Relaxed surfaces of ScLiCo2Sn2 (P-3m1)

Miller indices refer to the conventional cell with roughly a = 4.4 Å, c = 5.6 Å. A slab's termination, or an adsorbate's site, needn't be the most stable one. Unless it was free, the lattice is the bulk crystal's, which may come from another functional.

A (0001) slab (8 Co, 4 Li, 4 Sc and 8 Sn atoms), relaxed in r2SCAN:
24
Lattice="4.4468 0 0 0 7.7428 0 0 0 27.0301" pbc="T T F"
Li 2.223 3.854 7.63
Sn 0 2.551 8.922
Sn 2.223 6.46 8.906
Co 2.223 1.291 9.512
Co 0 5.126 9.471
Sc 2.223 3.862 10.542
Sc 0 7.73 10.482
Co 2.223 6.443 11.637
Co 0 2.568 11.657
Sn 2.223 1.273 12.216
Sn 0 5.153 12.189
Li 2.223 3.845 13.529
Li 0 7.707 13.501
Sn 0 2.536 14.814
Sn 2.223 6.399 14.841
Co 2.223 1.241 15.374
Co 0 5.109 15.394
Sc 2.223 3.821 16.549
Sc 0 7.689 16.488
Co 0 2.519 17.518
Co 2.223 6.426 17.559
Sn 2.223 1.258 18.108
Sn 0 5.092 18.124
Li 0 7.698 19.401

A (0001) slab (8 Co, 4 Li, 4 Sc and 8 Sn atoms), relaxed in r2SCAN with the first 10 atoms held:
24
Lattice="4.4468 0 0 0 7.7428 0 0 0 25.6183" pbc="T T F"
Sc 0 0 10.483
Sc 2.223 3.871 10.483
Co 0 2.543 11.653
Co 2.223 6.414 11.653
Sn 2.223 1.263 12.103
Sn 0 5.134 12.103
Li 2.223 3.84 13.515
Li 0 7.712 13.515
Sn 0 2.546 14.927
Sn 2.223 6.418 14.927
Li 2.223 3.87 7.586
Li 0 7.742 7.586
Sn 0 2.587 8.855
Sn 2.223 6.459 8.855
Co 2.223 1.301 9.363
Co 0 5.172 9.363
Co 2.223 1.257 15.427
Co 0 5.128 15.427
Sc 2.223 3.829 16.606
Sc 0 7.7 16.606
Co 0 2.535 17.614
Co 2.223 6.406 17.614
Sn 2.223 1.242 18.183
Sn 0 5.113 18.183
